Relaxed structures from a DFT study of CoCp(CO) adsorbed on Si-terminated CoSi2(111)

They can include metastable forms and reference structures, such as a clean host or a free molecule. Learned potentials proposed many of the starting structures, and made any amorphous part.

A slab (C6Co37H5OSi72), relaxed in rev-vdW-DF2 with the first 54 atoms held:
121
Lattice="11.3475 0 0 -5.6737 9.8272 0 0 0 27.5" pbc="T T F"
Si 0 2.184 6
Si 3.783 2.184 6
Si 7.565 2.184 6
Si -1.891 5.46 6
Si 1.891 5.46 6
Si 5.674 5.46 6
Si -3.782 8.735 6
Si 0 8.735 6
Si 3.783 8.735 6
Co 1.891 1.092 6.772
Co 5.674 1.092 6.772
Co 9.456 1.092 6.772
Co 0 4.368 6.772
Co 3.783 4.368 6.772
Co 7.565 4.368 6.772
Co -1.891 7.643 6.772
Co 1.891 7.643 6.772
Co 5.674 7.643 6.772
Si 0 0 7.544
Si 3.783 0 7.544
Si 7.565 0 7.544
Si -1.891 3.276 7.544
Si 1.891 3.276 7.544
Si 5.674 3.276 7.544
Si -3.783 6.552 7.544
Si 0 6.552 7.544
Si 3.783 6.552 7.544
Si 1.891 1.092 9.088
Si 5.674 1.092 9.088
Si 9.456 1.092 9.088
Si 0 4.368 9.088
Si 3.783 4.368 9.088
Si 7.565 4.368 9.088
Si -1.891 7.643 9.088
Si 1.891 7.643 9.088
Si 5.674 7.643 9.088
Co 0 0 9.861
Co 3.783 0 9.861
Co 7.565 0 9.861
Co -1.891 3.276 9.861
Co 1.891 3.276 9.861
Co 5.674 3.276 9.861
Co -3.783 6.552 9.861
Co 0 6.552 9.861
Co 3.783 6.552 9.861
Si 0 2.184 10.633
Si 3.783 2.184 10.633
Si 7.565 2.184 10.633
Si -1.891 5.46 10.633
Si 1.891 5.46 10.633
Si 5.674 5.46 10.633
Si -3.782 8.735 10.633
Si 0 8.735 10.633
Si 3.783 8.735 10.633
Si -1.867 3.255 12.198
Si 1.928 3.259 12.198
Si 5.703 3.257 12.194
Si -3.75 6.536 12.188
Si 0.028 6.549 12.179
Si 3.809 6.535 12.188
Si -5.641 9.806 12.188
Si -1.863 9.818 12.181
Si 1.924 9.816 12.181
Co 0.03 2.159 12.935
Co -1.863 5.448 12.939
Co 5.699 5.446 12.927
Co 1.913 5.454 12.947
Co -3.751 8.721 12.932
Co 0.026 8.741 12.934
Co 3.809 8.721 12.931
Co 3.813 2.165 12.968
Co 7.587 2.163 12.965
Si 1.913 1.072 13.723
Si 9.48 1.073 13.72
Si 0.021 4.353 13.689
Si 3.801 4.36 13.709
Si 7.589 4.359 13.708
Si -1.867 7.629 13.708
Si 1.911 7.636 13.714
Si 5.698 7.634 13.697
Si 5.696 1.092 13.757
Si 0.029 2.146 15.243
Si 5.7 5.464 15.23
Si -3.745 8.698 15.233
Si 3.809 8.697 15.229
Si 0.022 8.779 15.183
Si 3.829 2.161 15.292
Si 7.574 2.164 15.286
Si -1.851 5.459 15.265
Si 1.895 5.466 15.277
Co 1.919 1.07 16.041
Co 9.481 1.069 16.037
Co 0.02 4.33 15.976
Co 3.796 4.368 16.006
Co 7.597 4.367 16.007
Co -1.811 7.629 16.01
Co 1.864 7.645 16.024
Co 5.702 7.634 16.003
Co 5.708 1.116 16.195
Si -1.868 3.26 16.655
Si 1.906 3.263 16.659
Si 5.694 3.359 16.663
Si -3.749 6.557 16.67
Si 3.794 6.558 16.674
Si -5.649 9.804 16.685
Si -2.008 9.765 16.787
Si 2.045 9.773 16.763
Si 0.019 6.468 16.917
Co -0.003 8.872 17.489
C 5.843 0.826 18.11
C 0.127 6.252 18.919
O 5.949 1.397 19.148
H 0.883 5.482 19.115
C 0.433 7.686 19.22
H -1.796 5.115 19.272
C -1.257 6.06 19.351
H 1.44 8.038 19.441
C -0.77 8.283 19.646
C -1.79 7.265 19.726
H -2.825 7.446 20.01
H -0.86 9.281 20.067

A slab (C6Co37H5OSi72), relaxed in rev-vdW-DF2 with the first 54 atoms held:
121
Lattice="11.3475 0 0 -5.6737 9.8272 0 0 0 27.5" pbc="T T F"
Si 0 2.184 6
Si 3.783 2.184 6
Si 7.565 2.184 6
Si -1.891 5.46 6
Si 1.891 5.46 6
Si 5.674 5.46 6
Si -3.782 8.735 6
Si 0 8.735 6
Si 3.783 8.735 6
Co 1.891 1.092 6.772
Co 5.674 1.092 6.772
Co 9.456 1.092 6.772
Co 0 4.368 6.772
Co 3.783 4.368 6.772
Co 7.565 4.368 6.772
Co -1.891 7.643 6.772
Co 1.891 7.643 6.772
Co 5.674 7.643 6.772
Si 0 0 7.544
Si 3.783 0 7.544
Si 7.565 0 7.544
Si -1.891 3.276 7.544
Si 1.891 3.276 7.544
Si 5.674 3.276 7.544
Si -3.783 6.552 7.544
Si 0 6.552 7.544
Si 3.783 6.552 7.544
Si 1.891 1.092 9.088
Si 5.674 1.092 9.088
Si 9.456 1.092 9.088
Si 0 4.368 9.088
Si 3.783 4.368 9.088
Si 7.565 4.368 9.088
Si -1.891 7.643 9.088
Si 1.891 7.643 9.088
Si 5.674 7.643 9.088
Co 0 0 9.861
Co 3.783 0 9.861
Co 7.565 0 9.861
Co -1.891 3.276 9.861
Co 1.891 3.276 9.861
Co 5.674 3.276 9.861
Co -3.783 6.552 9.861
Co 0 6.552 9.861
Co 3.783 6.552 9.861
Si 0 2.184 10.633
Si 3.783 2.184 10.633
Si 7.565 2.184 10.633
Si -1.891 5.46 10.633
Si 1.891 5.46 10.633
Si 5.674 5.46 10.633
Si -3.782 8.735 10.633
Si 0 8.735 10.633
Si 3.783 8.735 10.633
Si -1.862 3.26 12.191
Si 1.926 3.257 12.191
Si 5.704 3.268 12.178
Si -3.75 6.538 12.185
Si 0.03 6.524 12.193
Si 3.804 6.537 12.183
Si -5.643 9.807 12.194
Si -1.857 9.814 12.196
Si 1.922 9.814 12.195
Co 0.028 2.168 12.934
Co 7.59 2.178 12.947
Co -1.869 5.442 12.94
Co 1.921 5.437 12.942
Co 5.696 5.457 12.92
Co -3.747 8.721 12.95
Co 0.03 8.708 12.934
Co 3.804 8.718 12.948
Co 3.815 2.177 12.953
Si 1.916 1.082 13.705
Si 5.697 1.077 13.686
Si 9.475 1.082 13.701
Si 0.019 4.355 13.706
Si 3.809 4.355 13.724
Si 7.58 4.359 13.721
Si -1.867 7.623 13.722
Si 1.914 7.62 13.721
Si 5.698 7.642 13.712
Si 0.024 2.179 15.249
Si 1.918 5.423 15.249
Si 5.693 5.475 15.176
Si 0.026 8.687 15.24
Si 3.828 2.191 15.283
Si 7.571 2.195 15.277
Si -1.887 5.431 15.251
Si -3.761 8.716 15.27
Si 3.816 8.716 15.264
Co 5.699 1.044 15.964
Co 1.924 1.091 16.003
Co 9.469 1.09 15.996
Co 0.014 4.356 16.011
Co 3.861 4.368 16.043
Co 7.517 4.379 16.036
Co -1.865 7.621 16.041
Co 1.914 7.615 16.041
Co 5.701 7.626 16.018
Si 0.016 0.026 16.638
Si 1.911 9.804 16.645
Si 1.913 3.279 16.685
Si 9.45 3.28 16.68
Si 0.015 6.529 16.694
Si 3.732 6.525 16.726
Si -1.87 9.81 16.657
Si -3.679 6.537 16.77
Si 5.699 3.204 16.868
Co 5.718 5.663 17.632
C 5.491 7.064 18.642
C 5.622 2.878 18.869
H 4.807 2.152 18.976
H 7.442 1.574 19.122
C 6.972 2.543 19.286
C 5.414 4.292 19.296
O 5.358 7.87 19.469
H 4.429 4.667 19.573
C 7.588 3.665 19.796
C 6.646 4.735 19.827
H 8.629 3.736 20.106
H 6.825 5.699 20.298
